Relaxed point defects in Ca2Sn2O5Cl2 (I4/mmm)

Each is one defect in a periodic cell, named by the atoms that it adds and removes. Nearby atoms may have rearranged, and its site needn't be the most stable one. Unless it was free, the lattice is the bulk crystal's, which may come from another functional.

One O vacancy (Ca18Cl18O44Sn18, charge +2), loosely relaxed in r2SCAN+rVV10:
98
Lattice="11.5494 0 0 0 11.5494 0 5.7747 5.7747 12.2502" pbc="T T T"
O 3.728 0.059 0.002
O 7.847 0.055 0.001
O 3.712 3.791 0.003
O 7.833 3.791 0.002
O 3.784 7.701 0.03
O 7.765 7.701 0.029
O 11.549 7.706 0.022
Sn 11.547 4.06 1.791
Sn 11.546 11.342 1.788
Sn 3.818 3.813 1.911
Sn 7.727 3.813 1.91
Sn 3.817 7.698 1.942
Sn 7.728 7.699 1.941
Sn 11.547 7.699 1.934
Sn 3.817 11.585 1.911
Sn 7.727 11.583 1.909
O 5.772 3.854 2.538
O 5.773 11.544 2.537
O 9.758 11.763 2.55
O 1.786 3.633 2.552
O 9.758 3.636 2.554
O 3.756 5.727 2.593
O 7.786 5.727 2.592
O 1.909 7.702 2.645
O 5.772 7.698 2.572
O 9.635 7.7 2.645
O 11.546 9.577 2.649
O 3.759 9.67 2.591
O 7.785 9.67 2.592
O 1.786 11.76 2.553
O 3.85 1.924 2.665
O 7.696 1.924 2.662
O 11.548 5.824 2.653
Ca 5.774 1.923 4.021
Ca 5.771 5.756 3.978
Ca 5.771 9.641 3.978
Ca 9.62 5.784 4.101
Ca 13.474 5.786 4.104
Ca 9.619 9.618 4.102
Ca 13.475 9.619 4.102
Ca 2.029 13.472 4.206
Ca 9.517 13.472 4.204
Cl 11.547 3.761 5.028
Cl 11.547 11.641 5.027
Cl 3.849 3.867 5.076
Cl 7.695 3.867 5.076
Cl 3.86 7.7 5.071
Cl 7.683 7.699 5.071
Cl 11.548 7.704 5.126
Cl 3.851 11.532 5.078
Cl 7.692 11.532 5.077
Cl 5.775 5.749 7.113
Cl 9.652 5.744 7.114
Cl 13.451 5.745 7.114
Cl 5.777 9.644 7.113
Cl 9.651 9.653 7.114
Cl 13.45 9.653 7.114
Cl 5.776 13.474 7.122
Cl 9.624 13.473 7.156
Cl 13.479 13.474 7.156
Ca 7.715 7.697 8.184
Ca 11.551 7.7 8.248
Ca 15.383 7.698 8.184
Ca 7.704 11.558 8.246
Ca 15.398 11.558 8.244
Ca 7.704 15.391 8.246
Ca 15.4 15.392 8.246
Ca 11.552 11.551 8.287
Ca 11.551 15.399 8.286
O 7.704 5.779 9.615
O 15.398 5.78 9.616
O 5.775 7.699 9.569
O 9.621 7.698 9.629
O 13.48 7.699 9.63
O 7.703 9.617 9.614
O 15.397 9.618 9.612
O 11.551 5.778 9.695
O 11.55 9.62 9.696
O 9.622 11.546 9.682
O 13.481 11.548 9.68
O 5.776 11.551 9.669
O 7.697 13.474 9.668
O 11.55 13.474 9.697
O 15.404 13.474 9.668
O 5.777 15.397 9.674
O 9.622 15.399 9.681
O 13.481 15.4 9.68
Sn 5.776 5.793 10.257
Sn 9.612 5.784 10.334
Sn 13.489 5.784 10.334
Sn 5.775 9.607 10.254
Sn 9.611 9.612 10.335
Sn 13.489 9.613 10.334
Sn 5.776 13.473 10.343
Sn 9.617 13.473 10.361
Sn 13.483 13.474 10.36
O 5.793 5.956 12.185
O 5.767 9.478 12.182

One O vacancy (Ca18Cl18O44Sn18, charge +1, atomic moments summing to 0.7 μB), loosely relaxed in r2SCAN+rVV10:
98
Lattice="11.5494 0 0 0 11.5494 0 5.7747 5.7747 12.2502" pbc="T T T"
O 3.796 0.059 0.004
O 7.777 0.055 0.004
O 3.78 3.79 0.006
O 7.757 3.792 0.005
O 3.825 7.707 0.015
O 7.721 7.698 0.014
Sn 3.841 3.827 1.916
Sn 7.706 3.829 1.916
Sn 11.549 3.885 1.862
Sn 3.83 7.7 1.925
Sn 7.718 7.701 1.924
Sn 11.548 7.699 1.897
Sn 11.549 11.507 1.862
Sn 3.84 11.573 1.914
Sn 7.707 11.572 1.913
O 3.882 1.925 2.648
O 7.665 1.925 2.644
O 1.88 3.71 2.607
O 9.667 3.71 2.609
O 5.773 3.866 2.575
O 3.793 5.752 2.586
O 7.754 5.753 2.589
O 11.547 5.771 2.581
O 1.909 7.698 2.609
O 5.774 7.7 2.58
O 9.638 7.7 2.611
O 3.79 9.65 2.588
O 7.756 9.649 2.588
O 11.548 9.626 2.584
O 5.774 11.533 2.574
O 1.876 11.695 2.606
O 9.67 11.694 2.606
Ca 5.776 1.926 4.041
Ca 1.91 5.773 4.03
Ca 5.772 5.769 3.997
Ca 9.637 5.774 4.033
Ca 1.91 9.624 4.033
Ca 5.773 9.627 3.995
Ca 9.636 9.623 4.034
Ca 2.055 13.475 4.178
Ca 9.49 13.477 4.178
Cl 11.548 3.756 5.042
Cl 11.546 11.644 5.039
Cl 3.856 3.875 5.116
Cl 7.689 3.877 5.114
Cl 3.845 7.699 5.077
Cl 7.696 7.699 5.078
Cl 11.548 7.701 5.096
Cl 3.858 11.526 5.112
Cl 7.689 11.526 5.113
Cl 5.776 5.788 7.132
Cl 9.652 5.759 7.118
Cl 13.45 5.758 7.118
Cl 5.775 9.607 7.131
Cl 9.652 9.639 7.12
Cl 13.449 9.639 7.119
Cl 5.776 13.47 7.125
Cl 9.632 13.471 7.145
Cl 13.471 13.471 7.146
Ca 7.706 7.697 8.216
Ca 11.55 7.699 8.239
Ca 15.392 7.698 8.215
Ca 7.706 11.548 8.236
Ca 15.395 11.548 8.235
Ca 7.706 15.398 8.234
Ca 15.395 15.398 8.234
Ca 11.551 11.541 8.273
Ca 11.551 15.408 8.27
O 7.703 5.775 9.633
O 15.396 5.775 9.632
O 5.774 7.698 9.646
O 9.623 7.698 9.639
O 13.477 7.698 9.639
O 7.704 9.62 9.633
O 15.396 9.62 9.631
O 5.776 11.554 9.627
O 5.776 15.391 9.627
O 11.55 5.779 9.681
O 11.55 9.618 9.682
O 9.626 11.546 9.674
O 13.476 11.547 9.672
O 7.705 13.473 9.651
O 11.55 13.474 9.67
O 15.396 13.473 9.65
O 9.626 15.4 9.67
O 13.476 15.4 9.67
Sn 5.774 5.767 10.289
Sn 9.618 5.779 10.335
Sn 13.483 5.78 10.335
Sn 5.775 9.629 10.289
Sn 9.617 9.615 10.337
Sn 13.483 9.617 10.336
Sn 5.776 13.473 10.318
Sn 9.621 13.473 10.348
Sn 13.479 13.474 10.348
O 5.761 9.744 12.207
O 5.772 13.489 12.237
O 5.788 17.234 12.208

One Cl vacancy (Ca18Cl17O45Sn18, charge +1), relaxed in r2SCAN+rVV10:
98
Lattice="11.5494 0 0 0 11.5494 0 5.7747 5.7747 12.2502" pbc="T T T"
O 3.752 0.01 0.012
O 7.828 0.005 0.012
O 11.545 3.741 0.01
O 11.544 7.797 0.009
O 0.022 11.55 0.033
Sn 11.546 3.834 1.928
Sn 3.856 3.86 1.898
Sn 7.689 3.859 1.899
Sn 3.855 7.692 1.898
Sn 7.689 7.692 1.9
Sn 11.546 7.716 1.928
Sn 3.828 11.55 1.931
Sn 7.713 11.551 1.93
Sn 11.546 11.55 1.947
O 3.845 1.931 2.579
O 7.698 1.931 2.58
O 5.772 3.849 2.588
O 9.616 3.85 2.579
O 1.927 3.851 2.577
O 3.848 5.776 2.588
O 7.695 5.775 2.588
O 11.545 5.775 2.571
O 1.927 7.7 2.577
O 5.772 7.701 2.589
O 9.617 7.702 2.58
O 3.845 9.62 2.578
O 7.698 9.621 2.579
O 5.771 11.55 2.57
O 11.545 1.907 2.707
O 11.546 9.644 2.705
O 1.901 11.55 2.711
O 9.642 11.55 2.709
Ca 5.771 1.922 4.003
Ca 1.991 1.995 4.012
Ca 9.553 1.994 4.014
Ca 1.92 5.775 4.003
Ca 5.772 5.775 4.014
Ca 9.623 5.774 4.003
Ca 1.989 9.555 4.012
Ca 5.772 9.626 4.003
Ca 9.554 9.557 4.014
Cl 3.852 3.857 5.107
Cl 7.691 3.857 5.107
Cl 11.546 3.871 5.086
Cl 3.851 7.696 5.107
Cl 7.692 7.695 5.107
Cl 11.545 7.682 5.085
Cl 7.676 11.55 5.086
Cl 3.865 11.55 5.087
Cl 9.718 9.716 7.043
Cl 13.382 9.715 7.045
Cl 9.717 13.381 7.042
Cl 13.384 13.383 7.044
Cl 5.774 5.773 7.141
Cl 9.628 5.774 7.142
Cl 13.472 5.774 7.143
Cl 5.775 9.626 7.141
Cl 5.775 13.471 7.141
Ca 7.692 7.693 8.224
Ca 11.549 7.693 8.231
Ca 15.406 7.693 8.226
Ca 7.693 11.549 8.229
Ca 15.406 11.549 8.229
Ca 7.692 15.406 8.226
Ca 11.55 15.408 8.231
Ca 15.406 15.407 8.228
Ca 11.55 11.55 8.323
O 9.62 7.698 9.629
O 13.478 7.699 9.631
O 7.698 9.62 9.629
O 15.399 9.62 9.629
O 7.699 13.478 9.63
O 15.4 13.478 9.629
O 9.621 15.399 9.63
O 13.478 15.4 9.632
O 7.693 5.774 9.656
O 11.549 5.775 9.697
O 15.406 5.775 9.659
O 5.775 7.693 9.657
O 11.549 9.614 9.661
O 5.775 11.549 9.691
O 9.614 11.548 9.658
O 13.486 11.549 9.66
O 11.55 13.485 9.658
O 5.775 15.405 9.659
Sn 9.612 5.774 10.34
Sn 13.485 5.775 10.341
Sn 5.773 9.613 10.339
Sn 9.616 9.616 10.323
Sn 13.481 9.617 10.323
Sn 5.775 13.484 10.338
Sn 9.618 13.48 10.322
Sn 13.482 13.481 10.324
Sn 5.774 5.775 10.356
O 9.616 9.628 12.236
O 13.476 9.622 12.237
O 9.625 13.478 12.236
O 13.471 13.478 12.238

One Ca vacancy (Ca17Cl18O45Sn18, charge -2), loosely relaxed in r2SCAN+rVV10:
98
Lattice="11.5494 0 0 0 11.5494 0 5.7747 5.7747 12.2502" pbc="T T T"
O 3.69 7.861 -0.001
O 11.546 11.547 0.025
Sn 3.828 3.832 1.899
Sn 7.718 3.834 1.899
Sn 11.548 3.849 1.909
Sn 3.829 7.722 1.9
Sn 7.719 7.723 1.899
Sn 11.548 7.706 1.909
Sn 3.845 11.552 1.909
Sn 7.702 11.552 1.909
Sn 11.548 11.552 1.949
O 5.773 3.845 2.532
O 3.841 5.777 2.532
O 7.705 5.778 2.533
O 5.774 7.709 2.532
O 3.842 1.92 2.616
O 7.704 1.92 2.615
O 11.547 1.933 2.594
O 1.916 3.847 2.616
O 9.63 3.847 2.615
O 11.547 5.777 2.579
O 1.916 7.708 2.616
O 9.631 7.708 2.617
O 3.842 9.635 2.616
O 7.704 9.635 2.616
O 11.548 9.621 2.595
O 1.929 11.552 2.595
O 5.773 11.551 2.579
O 9.617 11.552 2.595
Ca 5.773 5.776 3.947
Ca 5.773 1.926 4.009
Ca 1.922 5.777 4.009
Ca 9.622 5.776 4.009
Ca 5.773 9.625 4.009
Ca 1.915 1.919 4.055
Ca 9.632 1.919 4.055
Ca 1.915 9.636 4.056
Ca 9.633 9.636 4.056
Cl 11.547 11.553 5.046
Cl 3.876 3.88 5.051
Cl 7.669 3.88 5.052
Cl 11.546 3.861 5.093
Cl 3.875 7.673 5.052
Cl 7.67 7.675 5.053
Cl 11.546 7.692 5.092
Cl 3.856 11.551 5.092
Cl 7.688 11.551 5.092
Cl 5.775 5.773 7.129
Cl 9.619 5.773 7.116
Cl 13.48 5.772 7.115
Cl 5.774 9.616 7.115
Cl 9.588 9.587 7.147
Cl 13.514 9.586 7.146
Cl 5.774 13.479 7.115
Cl 9.588 13.511 7.148
Cl 13.513 13.512 7.146
Ca 7.703 7.701 8.231
Ca 15.396 7.701 8.231
Ca 7.703 15.396 8.232
Ca 15.397 15.396 8.232
Ca 11.551 7.769 8.26
Ca 15.33 11.55 8.259
Ca 7.769 11.551 8.259
Ca 11.55 15.329 8.26
O 11.55 5.775 9.642
O 9.592 7.686 9.634
O 13.509 7.685 9.636
O 7.687 9.591 9.633
O 15.415 9.59 9.634
O 5.775 11.549 9.641
O 7.686 13.508 9.636
O 15.413 13.508 9.636
O 9.591 15.414 9.635
O 13.509 15.413 9.635
O 7.689 5.774 9.662
O 15.412 5.774 9.662
O 5.776 7.688 9.662
O 5.776 15.411 9.662
O 11.551 9.476 9.847
O 9.478 11.55 9.846
O 13.624 11.549 9.845
O 11.55 13.622 9.845
Sn 5.776 5.774 10.349
Sn 9.625 5.775 10.316
Sn 13.476 5.774 10.316
Sn 5.776 9.624 10.315
Sn 9.629 9.628 10.328
Sn 13.473 9.627 10.327
Sn 5.775 13.474 10.315
Sn 9.629 13.472 10.328
Sn 13.471 13.47 10.327
O 9.639 5.776 12.243
O 13.461 5.772 12.242
O 9.462 9.464 12.249
O 13.636 9.464 12.248
O 5.775 9.642 12.242
O 5.774 13.461 12.242
O 13.634 13.629 12.248

One Ca vacancy (Ca17Cl18O45Sn18, charge -1, atomic moments summing to 0.9 μB), relaxed in r2SCAN+rVV10:
98
Lattice="11.5494 0 0 0 11.5494 0 5.7747 5.7747 12.2502" pbc="T T T"
O 3.699 3.7 0.005
O 7.849 3.702 0.002
O 3.703 7.849 0.003
O 7.85 7.846 0.005
O 11.547 11.547 0.02
Sn 3.829 3.833 1.91
Sn 7.717 3.834 1.908
Sn 11.548 3.851 1.912
Sn 3.829 7.722 1.909
Sn 7.718 7.722 1.91
Sn 11.548 7.704 1.912
Sn 3.847 11.552 1.912
Sn 7.7 11.552 1.912
Sn 11.548 11.552 1.945
O 5.773 3.847 2.536
O 3.842 5.777 2.536
O 7.703 5.778 2.537
O 5.773 7.707 2.536
O 3.843 1.919 2.617
O 7.703 1.921 2.616
O 11.547 1.934 2.589
O 1.915 3.848 2.617
O 9.63 3.848 2.616
O 11.547 5.778 2.586
O 1.916 7.707 2.617
O 9.631 7.708 2.618
O 3.843 9.635 2.617
O 7.703 9.635 2.618
O 11.548 9.621 2.591
O 1.929 11.552 2.59
O 5.773 11.551 2.586
O 9.617 11.552 2.59
Ca 1.913 1.917 4.048
Ca 5.773 1.927 4.008
Ca 9.634 1.918 4.048
Ca 1.924 5.777 4.009
Ca 5.773 5.776 3.951
Ca 9.621 5.776 4.009
Ca 1.914 9.638 4.049
Ca 5.773 9.624 4.008
Ca 9.635 9.638 4.05
Cl 11.548 11.553 5.047
Cl 3.876 3.88 5.065
Cl 7.669 3.88 5.066
Cl 11.547 3.862 5.106
Cl 3.875 7.674 5.067
Cl 7.671 7.675 5.066
Cl 11.547 7.693 5.107
Cl 3.858 11.553 5.106
Cl 7.688 11.552 5.106
Cl 5.775 5.773 7.148
Cl 9.618 5.774 7.129
Cl 13.48 5.772 7.129
Cl 5.776 9.617 7.128
Cl 5.774 13.478 7.129
Cl 9.587 9.586 7.163
Cl 13.513 9.587 7.16
Cl 9.589 13.51 7.161
Cl 13.513 13.511 7.163
Ca 7.702 7.701 8.2
Ca 15.394 7.702 8.202
Ca 11.55 7.771 8.205
Ca 7.772 11.55 8.205
Ca 15.33 11.547 8.205
Ca 11.548 15.33 8.205
Ca 7.703 15.393 8.202
Ca 15.395 15.394 8.201
O 11.55 5.775 9.626
O 9.607 7.69 9.646
O 13.493 7.692 9.642
O 7.691 9.606 9.645
O 15.408 9.605 9.641
O 5.776 11.549 9.626
O 7.693 13.491 9.642
O 15.409 13.491 9.647
O 9.607 15.407 9.641
O 13.492 15.408 9.647
O 7.697 5.774 9.662
O 15.402 5.773 9.662
O 5.776 7.695 9.663
O 5.774 15.401 9.662
O 11.549 9.508 9.824
O 9.509 11.548 9.824
O 13.593 11.55 9.822
O 11.551 13.591 9.823
Sn 5.775 5.773 10.349
Sn 9.633 5.772 10.324
Sn 13.467 5.777 10.324
Sn 5.773 9.632 10.324
Sn 9.621 9.62 10.34
Sn 13.48 9.62 10.337
Sn 5.778 13.466 10.325
Sn 9.621 13.479 10.337
Sn 13.479 13.478 10.34
O 9.657 5.775 12.244
O 13.441 5.774 12.244
O 5.775 9.66 12.244
O 5.775 13.443 12.245

One Sn vacancy (Ca18Cl18O45Sn17, charge -4), loosely relaxed in r2SCAN+rVV10:
98
Lattice="11.5494 0 0 0 11.5494 0 5.7747 5.7747 12.2502" pbc="T T T"
O 11.559 11.533 0.193
Sn 3.882 3.885 1.888
Sn 7.666 3.884 1.889
Sn 11.549 3.88 1.898
Sn 3.88 7.669 1.888
Sn 7.667 7.67 1.889
Sn 11.547 7.676 1.894
Sn 3.876 11.553 1.896
Sn 7.673 11.55 1.898
O 3.932 1.982 2.512
O 7.615 1.981 2.513
O 1.978 3.936 2.513
O 9.569 3.934 2.514
O 1.976 7.619 2.511
O 9.569 7.618 2.514
O 3.931 9.573 2.511
O 7.614 9.572 2.513
O 5.773 3.907 2.621
O 3.903 5.778 2.62
O 7.645 5.777 2.619
O 5.773 7.648 2.618
O 11.549 2.13 2.71
O 11.548 5.778 2.655
O 11.546 9.425 2.711
O 9.422 11.549 2.712
O 2.126 11.553 2.709
O 5.774 11.552 2.655
Ca 1.856 1.859 3.817
Ca 9.691 1.857 3.817
Ca 1.855 9.696 3.814
Ca 9.688 9.692 3.819
Ca 5.773 1.938 3.989
Ca 1.936 5.777 3.988
Ca 9.611 5.775 3.989
Ca 5.771 9.614 3.988
Ca 5.775 5.779 4.057
Cl 3.843 3.847 5.125
Cl 7.703 3.847 5.125
Cl 3.842 7.709 5.123
Cl 7.704 7.709 5.125
Cl 11.548 3.936 5.229
Cl 11.548 7.618 5.228
Cl 3.932 11.552 5.229
Cl 7.611 11.551 5.23
Cl 11.548 11.55 5.202
Cl 5.775 5.776 7.164
Cl 9.557 5.776 7.193
Cl 13.543 5.775 7.194
Cl 5.776 9.553 7.194
Cl 9.594 9.592 7.175
Cl 13.507 9.59 7.176
Cl 5.775 13.541 7.193
Cl 9.593 13.504 7.174
Cl 13.506 13.504 7.174
Ca 11.55 11.549 8.134
Ca 11.549 7.69 8.191
Ca 7.69 11.548 8.19
Ca 15.405 11.547 8.19
Ca 11.548 15.405 8.19
Ca 7.674 7.673 8.291
Ca 15.426 7.673 8.292
Ca 7.674 15.425 8.289
Ca 15.425 15.425 8.289
O 11.549 5.773 9.579
O 11.551 9.634 9.588
O 5.774 11.548 9.578
O 9.635 11.549 9.586
O 13.464 11.548 9.589
O 11.55 13.463 9.588
O 7.708 5.774 9.69
O 15.391 5.773 9.691
O 5.775 7.706 9.694
O 9.639 7.709 9.672
O 13.46 7.707 9.673
O 7.709 9.639 9.672
O 15.391 9.637 9.673
O 7.708 13.459 9.671
O 15.39 13.459 9.67
O 5.775 15.389 9.687
O 9.639 15.39 9.672
O 13.46 15.389 9.671
Sn 9.637 5.775 10.336
Sn 13.461 5.773 10.337
Sn 5.776 9.637 10.337
Sn 9.644 9.643 10.299
Sn 13.457 9.641 10.3
Sn 5.774 13.46 10.336
Sn 9.642 13.456 10.299
Sn 13.456 13.456 10.3
Sn 5.775 5.771 10.576
O 9.911 5.778 12.23
O 13.196 5.775 12.231
O 9.744 9.747 12.211
O 13.355 9.745 12.212
O 5.774 9.903 12.231
O 5.769 13.187 12.229
O 9.744 13.356 12.21
O 13.354 13.356 12.211

One Sn vacancy (Ca18Cl18O45Sn17, charge -3, atomic moments summing to 0.8 μB), loosely relaxed in r2SCAN+rVV10:
98
Lattice="11.5494 0 0 0 11.5494 0 5.7747 5.7747 12.2502" pbc="T T T"
O 11.542 11.561 0.174
Sn 3.878 3.882 1.894
Sn 7.668 3.881 1.894
Sn 11.549 3.885 1.912
Sn 3.877 7.671 1.895
Sn 7.669 7.672 1.896
Sn 11.545 7.669 1.913
Sn 7.67 11.549 1.919
Sn 3.88 11.553 1.917
O 3.927 1.982 2.529
O 7.62 1.98 2.526
O 1.974 3.925 2.529
O 9.574 3.926 2.525
O 1.97 7.627 2.525
O 9.572 7.624 2.53
O 3.926 9.573 2.524
O 7.62 9.571 2.529
O 11.549 2.087 2.624
O 5.773 3.904 2.617
O 3.893 5.777 2.619
O 7.653 5.776 2.617
O 5.772 7.65 2.616
O 11.543 9.467 2.62
O 2.097 11.553 2.646
O 11.549 5.777 2.654
O 9.45 11.548 2.656
O 5.774 11.552 2.659
Ca 1.85 1.843 3.805
Ca 9.7 1.842 3.802
Ca 1.843 9.711 3.795
Ca 9.697 9.702 3.807
Ca 5.773 1.944 3.998
Ca 1.939 5.775 3.998
Ca 5.775 5.778 4.048
Ca 9.607 5.775 3.996
Ca 5.773 9.609 3.996
Cl 3.852 3.857 5.137
Cl 7.698 3.855 5.135
Cl 3.848 7.701 5.134
Cl 7.696 7.698 5.137
Cl 11.545 3.916 5.204
Cl 11.548 7.636 5.204
Cl 11.549 11.55 5.192
Cl 3.928 11.551 5.223
Cl 7.615 11.553 5.225
Cl 5.777 5.774 7.213
Cl 9.555 5.773 7.209
Cl 13.544 5.774 7.208
Cl 5.776 9.542 7.214
Cl 9.595 9.59 7.174
Cl 13.506 9.587 7.176
Cl 9.593 13.506 7.177
Cl 13.505 13.506 7.175
Cl 5.776 13.555 7.218
Ca 11.55 11.548 8.135
Ca 11.55 7.7 8.184
Ca 7.701 11.548 8.179
Ca 15.395 11.547 8.179
Ca 11.548 15.394 8.185
Ca 7.691 7.687 8.277
Ca 15.411 7.686 8.278
Ca 7.69 15.413 8.281
Ca 15.41 15.413 8.278
O 11.551 5.773 9.57
O 11.551 9.629 9.593
O 5.774 11.549 9.564
O 9.629 11.549 9.591
O 13.47 11.548 9.592
O 11.549 13.466 9.594
O 7.705 5.777 9.736
O 15.397 5.772 9.733
O 5.778 7.703 9.744
O 9.634 7.702 9.67
O 13.468 7.699 9.672
O 7.703 9.632 9.669
O 15.398 9.63 9.671
O 7.701 13.467 9.672
O 15.397 13.466 9.668
O 5.773 15.397 9.749
O 9.632 15.397 9.674
O 13.467 15.395 9.671
Sn 9.664 5.776 10.344
Sn 13.438 5.772 10.344
Sn 9.643 9.642 10.302
Sn 13.458 9.64 10.302
Sn 5.777 9.666 10.336
Sn 5.773 13.433 10.338
Sn 9.642 13.456 10.303
Sn 13.457 13.456 10.303
Sn 5.776 5.777 10.441
O 9.878 5.787 12.24
O 9.72 9.726 12.213
O 13.374 9.731 12.213
O 5.781 9.86 12.235
O 17.312 13.227 12.236
O 9.725 13.367 12.214
O 13.377 13.374 12.215
O 13.232 17.318 12.241

One interstitial O atom (Ca18Cl18O46Sn18, charge -2), loosely relaxed in r2SCAN+rVV10:
100
Lattice="11.5494 0 0 0 11.5494 0 5.7747 5.7747 12.2502" pbc="T T T"
O 0.872 0.075 0.022
O 6.932 0.07 0.005
O 11.484 4.019 0.005
O 0.002 7.601 0.004
O 9.707 11.478 0.388
Sn 8.013 11.522 1.657
Sn 11.349 11.524 1.692
Sn 3.861 3.838 1.907
Sn 7.729 3.829 1.903
Sn 11.546 3.833 1.916
Sn 3.858 7.681 1.901
Sn 7.729 7.681 1.905
Sn 11.544 7.672 1.92
Sn 3.863 11.505 1.87
O 3.855 1.908 2.507
O 7.788 1.883 2.476
O 11.505 1.896 2.504
O 7.787 9.627 2.485
O 11.506 9.613 2.513
O 1.929 3.833 2.566
O 5.797 3.822 2.554
O 9.634 3.87 2.621
O 3.866 5.759 2.592
O 7.697 5.756 2.605
O 11.57 5.752 2.626
O 9.634 7.636 2.618
O 1.926 7.675 2.568
O 5.798 7.687 2.553
O 3.853 9.578 2.588
O 1.917 11.518 2.577
O 5.802 11.52 2.553
O 9.655 11.538 2.973
Ca 1.901 1.837 3.895
Ca 5.829 1.826 3.866
Ca 1.899 9.66 3.921
Ca 5.832 9.674 3.891
Ca 1.947 5.756 4.012
Ca 5.777 5.756 4.002
Ca 9.63 5.755 4.032
Ca 9.638 1.922 4.06
Ca 9.634 9.597 4.056
Cl 3.856 3.796 5.044
Cl 7.673 3.811 5.086
Cl 11.577 3.819 5.102
Cl 3.856 7.693 5.074
Cl 7.672 7.7 5.084
Cl 11.576 7.699 5.101
Cl 3.86 11.544 5.133
Cl 7.623 11.534 5.217
Cl 11.632 11.528 5.224
Cl 5.744 5.753 7.137
Cl 9.604 5.766 7.113
Cl 13.497 5.756 7.141
Cl 9.612 13.474 7.145
Cl 5.75 9.55 7.205
Cl 9.612 9.565 7.17
Cl 13.493 9.553 7.19
Cl 5.745 13.514 7.205
Cl 13.497 13.507 7.194
Ca 7.672 11.534 8.209
Ca 11.543 11.533 8.202
Ca 15.39 11.53 8.214
Ca 7.652 7.645 8.307
Ca 15.396 7.648 8.302
Ca 11.55 7.657 8.277
Ca 7.645 15.415 8.284
Ca 11.555 15.403 8.258
Ca 15.394 15.42 8.31
O 7.671 5.752 9.632
O 11.528 5.753 9.608
O 5.762 11.53 9.632
O 9.607 11.538 9.611
O 13.457 11.531 9.618
O 9.607 15.362 9.623
O 15.379 5.763 9.716
O 9.61 7.683 9.708
O 13.466 7.675 9.723
O 7.68 9.611 9.669
O 11.536 9.615 9.66
O 15.386 9.618 9.663
O 15.387 13.441 9.662
O 7.677 13.455 9.664
O 11.538 13.451 9.657
O 13.468 15.393 9.725
O 5.742 7.665 9.768
O 5.739 15.402 9.772
Sn 9.597 5.737 10.348
Sn 5.755 9.615 10.345
Sn 9.609 9.624 10.322
Sn 13.462 9.616 10.329
Sn 5.754 13.446 10.341
Sn 13.462 13.446 10.324
Sn 9.608 13.457 10.324
Sn 13.453 5.757 10.476
Sn 5.724 5.756 10.571
O 9.613 9.662 12.237
O 13.509 9.79 12.24
O 9.635 13.267 12.236
O 13.535 13.392 12.238
O 9.661 16.943 12.228

One interstitial Cl atom (Ca18Cl19O45Sn18, charge +1), loosely relaxed in r2SCAN+rVV10:
100
Lattice="11.5494 0 0 0 11.5494 0 5.7747 5.7747 12.2502" pbc="T T T"
O 7.615 0.006 0.013
O 3.943 11.554 0.016
Sn 3.875 3.88 1.882
Sn 7.67 3.88 1.879
Sn 11.55 3.867 1.898
Sn 3.874 7.671 1.882
Sn 7.67 7.671 1.878
Sn 11.549 7.687 1.9
Sn 7.664 11.55 1.917
Sn 3.88 11.551 1.92
Sn 11.548 11.552 1.885
O 1.936 3.887 2.521
O 9.612 3.891 2.514
O 1.935 7.665 2.523
O 9.611 7.661 2.516
O 9.606 11.551 2.547
O 3.889 1.943 2.556
O 7.656 1.943 2.553
O 11.548 1.919 2.613
O 5.773 3.874 2.599
O 3.858 5.776 2.608
O 7.686 5.776 2.605
O 11.549 5.777 2.608
O 5.773 7.678 2.599
O 3.888 9.609 2.555
O 7.655 9.608 2.553
O 11.547 9.635 2.612
O 1.938 11.551 2.553
O 5.773 11.55 2.716
Ca 1.998 2.046 3.867
Ca 9.547 2.053 3.858
Ca 1.997 9.508 3.867
Ca 9.548 9.499 3.857
Ca 5.773 1.982 4.017
Ca 1.925 5.774 4.012
Ca 5.773 5.775 4.04
Ca 9.62 5.774 4.008
Ca 5.772 9.568 4.017
Cl 11.546 3.796 5.064
Cl 3.839 3.851 5.089
Cl 7.706 3.852 5.088
Cl 3.839 7.699 5.089
Cl 7.707 7.7 5.088
Cl 11.545 7.758 5.064
Cl 7.807 11.552 5.15
Cl 3.744 11.553 5.15
Cl 10.508 11.549 5.336
Cl 12.552 11.552 5.35
Cl 5.778 5.773 7.126
Cl 9.635 5.774 7.125
Cl 13.466 5.773 7.124
Cl 5.78 9.648 7.103
Cl 5.778 13.451 7.105
Cl 9.589 9.499 7.275
Cl 13.522 9.496 7.273
Cl 9.59 13.596 7.275
Cl 13.52 13.599 7.274
Ca 15.407 7.68 8.249
Ca 7.7 7.68 8.25
Ca 11.553 7.672 8.265
Ca 7.688 11.551 8.272
Ca 15.42 11.55 8.269
Ca 7.7 15.42 8.251
Ca 11.552 15.428 8.265
Ca 15.407 15.421 8.251
Ca 11.552 11.547 8.356
O 5.779 7.695 9.637
O 5.779 15.404 9.639
O 7.706 5.775 9.669
O 11.551 5.775 9.66
O 15.398 5.776 9.667
O 9.623 7.684 9.689
O 13.482 7.684 9.686
O 7.691 9.62 9.665
O 11.553 9.621 9.671
O 15.415 9.62 9.664
O 5.778 11.549 9.674
O 9.618 11.549 9.657
O 13.488 11.549 9.652
O 7.691 13.479 9.665
O 11.553 13.476 9.668
O 15.416 13.479 9.665
O 9.623 15.414 9.69
O 13.482 15.415 9.687
Sn 5.777 5.775 10.312
Sn 5.778 9.614 10.332
Sn 9.62 9.615 10.312
Sn 13.486 9.615 10.31
Sn 5.778 13.485 10.333
Sn 9.62 13.484 10.312
Sn 13.486 13.484 10.309
Sn 9.632 5.775 10.354
Sn 13.471 5.775 10.351
O 5.774 5.781 12.229
O 5.779 9.561 12.244
O 9.651 9.659 12.227
O 13.45 9.659 12.224
O 9.649 13.438 12.226
O 13.447 13.438 12.223
O 5.781 13.538 12.245
